Relaxed structures from a DFT study of Ga on Al's site next to interstitial H in AlN (P63mc)

They can include metastable forms, forms that only their symmetry keeps from distorting, and reference structures, such as a clean host or a free molecule. Many lattices were held, and may come from another functional. Learned potentials proposed many of the starting structures, and made any amorphous part.

A supercell with the defect (35 Al, 1 Ga, 1 H and 36 N atoms, charge +1), relaxed in r2SCAN:
73
Lattice="-7.7678 -2.6908 -4.9789 7.7678 2.6908 -4.9789 4.6607 -8.0725 4.9789" pbc="T T T"
N -1.571 -0.893 -8.056
N 1.51 -0.883 -8.068
Al -0.026 -1.793 -7.469
Al -3.106 -1.726 -7.383
Al 4.657 -0.9 -5.812
N 1.558 -4.489 -5.579
N 4.667 -4.479 -5.573
N 0.001 -1.79 -5.576
N 3.076 -1.812 -5.636
N 4.659 0.927 -5.632
N -1.549 -4.483 -5.495
N -3.108 -1.786 -5.49
Al 1.554 -6.28 -4.983
Al 4.657 -6.274 -4.984
Al 0.029 -3.575 -4.982
Al 3.114 -3.59 -4.994
Al -1.531 -0.874 -4.98
Al 1.557 -0.891 -4.992
Al 6.207 1.794 -4.98
Al -3.099 -3.581 -4.91
H 4.716 -0.834 -3.847
N -4.664 -6.318 -3.089
N -1.546 -6.311 -3.097
N 1.549 -6.28 -3.085
N 4.661 -6.273 -3.088
N 7.735 -6.257 -3.095
N 0.037 -3.573 -3.094
N 3.116 -3.62 -3.099
N 6.215 -3.566 -3.075
N -1.531 -0.87 -3.094
N 1.527 -0.877 -3.096
N 7.766 -0.902 -3.075
N -3.105 -3.585 -2.915
N 4.708 -0.864 -2.838
Al -4.77 -4.546 -2.573
Al -1.445 -4.545 -2.565
Al -3.111 -1.669 -2.565
Al -3.102 -7.185 -2.488
Al 0.008 -7.186 -2.492
Al 3.109 -7.163 -2.499
Al 6.199 -7.168 -2.487
Al 1.567 -4.496 -2.491
Al 4.67 -4.488 -2.495
Al 7.762 -4.475 -2.491
Al -0.004 -1.788 -2.49
Al 9.319 -1.816 -2.493
Ga 3.067 -1.817 -2.418
Al 6.271 -1.818 -2.41
N -1.525 -4.498 -0.654
N -1.559 -9.864 -0.6
N -0.005 -7.17 -0.596
N 3.109 -7.168 -0.602
N 6.219 -7.174 -0.592
N 1.55 -4.484 -0.595
N 4.662 -4.485 -0.601
N 7.771 -4.491 -0.595
N 10.875 -4.485 -0.591
N -0.01 -1.796 -0.594
N 3.106 -1.792 -0.459
Al -0.027 -8.952 -0.001
Al -1.556 -6.27 -0.001
Al 1.553 -6.281 -0.007
Al 4.663 -6.277 -0.007
Al 7.77 -6.285 0
Al -0.002 -3.586 -0.001
Al 3.107 -3.621 0.006
Al 6.218 -3.614 -0.003
Al 1.521 -0.88 0.006
N 1.552 -6.29 1.893
N 4.666 -6.273 1.892
N 7.781 -6.289 1.904
Al 3.118 -7.157 2.491
Al 6.211 -7.167 2.484

A supercell with the defect (35 Al, 1 Ga, 1 H and 36 N atoms, charge +1), relaxed in HSE06:
73
Lattice="-7.7678 -2.6908 -4.9789 7.7678 2.6908 -4.9789 4.6607 -8.0725 4.9789" pbc="T T T"
N -1.571 -0.893 -8.056
N 1.51 -0.883 -8.068
Al -0.026 -1.793 -7.469
Al -3.105 -1.727 -7.381
Al 4.657 -0.9 -5.815
N 1.559 -4.488 -5.578
N 4.667 -4.478 -5.572
N 0.001 -1.79 -5.576
N 3.076 -1.812 -5.637
N 4.659 0.926 -5.632
N -1.549 -4.483 -5.493
N -3.108 -1.786 -5.489
Al 1.554 -6.28 -4.984
Al 4.657 -6.274 -4.984
Al 0.029 -3.575 -4.982
Al 3.114 -3.59 -4.994
Al -1.531 -0.873 -4.98
Al 1.557 -0.891 -4.992
Al 6.207 1.794 -4.981
Al -3.1 -3.581 -4.912
H 4.72 -0.835 -3.841
N -4.664 -6.318 -3.089
N -1.546 -6.312 -3.097
N 1.549 -6.28 -3.085
N 4.661 -6.273 -3.087
N 7.734 -6.257 -3.095
N 0.037 -3.573 -3.094
N 3.116 -3.615 -3.096
N 6.215 -3.566 -3.075
N -1.53 -0.87 -3.094
N 1.531 -0.88 -3.094
N 7.766 -0.902 -3.075
N -3.105 -3.585 -2.917
N 4.705 -0.866 -2.835
Al -4.771 -4.546 -2.574
Al -1.445 -4.545 -2.566
Al -3.111 -1.668 -2.566
Al -3.102 -7.185 -2.487
Al 0.008 -7.187 -2.493
Al 3.109 -7.163 -2.5
Al 6.199 -7.168 -2.487
Al 1.568 -4.496 -2.492
Al 4.669 -4.488 -2.496
Al 7.762 -4.474 -2.492
Al -0.003 -1.787 -2.49
Al 9.319 -1.816 -2.493
Ga 3.068 -1.816 -2.417
Al 6.271 -1.817 -2.409
N -1.526 -4.497 -0.654
N -1.559 -9.864 -0.6
N -0.005 -7.169 -0.596
N 3.109 -7.167 -0.602
N 6.219 -7.174 -0.591
N 1.549 -4.485 -0.595
N 4.662 -4.485 -0.601
N 7.771 -4.491 -0.595
N 10.875 -4.485 -0.59
N -0.01 -1.796 -0.593
N 3.105 -1.792 -0.462
Al -0.028 -8.952 -0.002
Al -1.556 -6.27 -0.001
Al 1.553 -6.281 -0.008
Al 4.662 -6.277 -0.007
Al 7.771 -6.285 -0.001
Al -0.002 -3.586 -0.002
Al 3.106 -3.62 0.006
Al 6.218 -3.615 -0.004
Al 1.521 -0.88 0.006
N 1.552 -6.29 1.893
N 4.666 -6.273 1.892
N 7.781 -6.29 1.905
Al 3.118 -7.156 2.491
Al 6.211 -7.168 2.483

A supercell with the defect (35 Al, 1 Ga, 1 H and 36 N atoms, charge +1), relaxed in PBEsol:
73
Lattice="-7.7678 -2.6908 -4.9789 7.7678 2.6908 -4.9789 4.6607 -8.0725 4.9789" pbc="T T T"
N -1.572 -0.893 -8.055
N 1.508 -0.88 -8.069
Al -0.026 -1.793 -7.469
Al -3.107 -1.728 -7.381
Al 4.657 -0.9 -5.813
N 1.56 -4.489 -5.578
N 4.667 -4.478 -5.57
N 0.002 -1.789 -5.576
N 3.074 -1.813 -5.636
N 4.659 0.928 -5.631
N -1.549 -4.483 -5.491
N -3.108 -1.787 -5.486
Al 1.554 -6.28 -4.984
Al 4.657 -6.274 -4.984
Al 0.03 -3.574 -4.983
Al 3.114 -3.589 -4.992
Al -1.53 -0.873 -4.981
Al 1.558 -0.892 -4.99
Al 6.207 1.794 -4.98
Al -3.099 -3.581 -4.907
H 4.71 -0.835 -3.859
N -4.664 -6.321 -3.09
N -1.547 -6.314 -3.097
N 1.549 -6.279 -3.085
N 4.66 -6.273 -3.087
N 7.732 -6.257 -3.095
N 0.039 -3.571 -3.095
N 3.116 -3.611 -3.095
N 6.215 -3.566 -3.075
N -1.527 -0.87 -3.094
N 1.534 -0.881 -3.092
N 7.766 -0.901 -3.074
N -3.105 -3.586 -2.915
N 4.701 -0.868 -2.837
Al -4.772 -4.547 -2.577
Al -1.444 -4.545 -2.569
Al -3.11 -1.668 -2.569
Al -3.102 -7.186 -2.487
Al 0.008 -7.186 -2.493
Al 3.109 -7.163 -2.501
Al 6.199 -7.167 -2.486
Al 1.568 -4.494 -2.491
Al 4.67 -4.487 -2.497
Al 7.762 -4.474 -2.492
Al -0.001 -1.788 -2.489
Al 9.318 -1.817 -2.494
Ga 3.068 -1.816 -2.415
Al 6.269 -1.817 -2.41
N -1.524 -4.498 -0.652
N -1.559 -9.864 -0.601
N -0.005 -7.169 -0.596
N 3.109 -7.167 -0.603
N 6.219 -7.174 -0.59
N 1.549 -4.485 -0.595
N 4.663 -4.485 -0.602
N 7.772 -4.491 -0.595
N 10.875 -4.485 -0.589
N -0.011 -1.797 -0.592
N 3.106 -1.792 -0.462
Al -0.028 -8.952 -0.002
Al -1.556 -6.27 0
Al 1.553 -6.281 -0.008
Al 4.662 -6.277 -0.007
Al 7.771 -6.284 0
Al -0.002 -3.586 -0.001
Al 3.107 -3.621 0.003
Al 6.218 -3.615 -0.005
Al 1.52 -0.879 0.004
N 1.552 -6.291 1.893
N 4.666 -6.274 1.892
N 7.781 -6.289 1.905
Al 3.118 -7.157 2.491
Al 6.212 -7.168 2.483

A supercell with the defect (35 Al, 1 Ga, 1 H and 36 N atoms, charge +1), relaxed in RPBE:
73
Lattice="-7.7678 -2.6908 -4.9789 7.7678 2.6908 -4.9789 4.6607 -8.0725 4.9789" pbc="T T T"
N -1.571 -0.892 -8.056
N 1.508 -0.88 -8.066
Al -0.026 -1.793 -7.47
Al -3.105 -1.725 -7.383
Al 4.656 -0.901 -5.805
N 1.558 -4.49 -5.578
N 4.668 -4.479 -5.571
N 0 -1.79 -5.576
N 3.074 -1.813 -5.632
N 4.659 0.928 -5.626
N -1.55 -4.482 -5.493
N -3.108 -1.787 -5.488
Al 1.554 -6.28 -4.984
Al 4.657 -6.274 -4.985
Al 0.03 -3.575 -4.983
Al 3.113 -3.591 -4.995
Al -1.531 -0.873 -4.981
Al 1.556 -0.891 -4.993
Al 6.208 1.795 -4.98
Al -3.098 -3.58 -4.905
H 4.723 -0.831 -3.86
N -4.663 -6.321 -3.088
N -1.547 -6.313 -3.096
N 1.548 -6.281 -3.085
N 4.661 -6.274 -3.088
N 7.732 -6.257 -3.095
N 0.038 -3.571 -3.094
N 3.116 -3.621 -3.099
N 6.215 -3.566 -3.075
N -1.529 -0.87 -3.094
N 1.526 -0.876 -3.097
N 7.768 -0.901 -3.075
N -3.105 -3.585 -2.917
N 4.711 -0.863 -2.846
Al -4.771 -4.546 -2.576
Al -1.445 -4.545 -2.566
Al -3.111 -1.668 -2.566
Al -3.101 -7.185 -2.487
Al 0.008 -7.187 -2.493
Al 3.109 -7.163 -2.501
Al 6.199 -7.168 -2.486
Al 1.567 -4.497 -2.492
Al 4.671 -4.489 -2.497
Al 7.762 -4.475 -2.492
Al -0.004 -1.787 -2.489
Al 9.318 -1.817 -2.494
Ga 3.068 -1.816 -2.419
Al 6.273 -1.818 -2.41
N -1.559 -9.864 -0.601
N -0.005 -7.169 -0.596
N 3.109 -7.167 -0.603
N 6.219 -7.173 -0.59
N -1.524 -4.498 -0.648
N 1.549 -4.484 -0.595
N 4.663 -4.485 -0.602
N 7.771 -4.491 -0.595
N 10.875 -4.485 -0.59
N -0.011 -1.797 -0.592
N 3.107 -1.791 -0.454
Al -0.028 -8.952 -0.003
Al -1.556 -6.271 0
Al 1.553 -6.281 -0.008
Al 4.662 -6.277 -0.007
Al 7.77 -6.284 0.001
Al -0.001 -3.586 -0.001
Al 3.107 -3.622 0.005
Al 6.218 -3.614 -0.005
Al 1.52 -0.879 0.005
N 1.552 -6.291 1.893
N 4.665 -6.273 1.891
N 7.78 -6.29 1.905
Al 3.118 -7.156 2.491
Al 6.21 -7.166 2.483
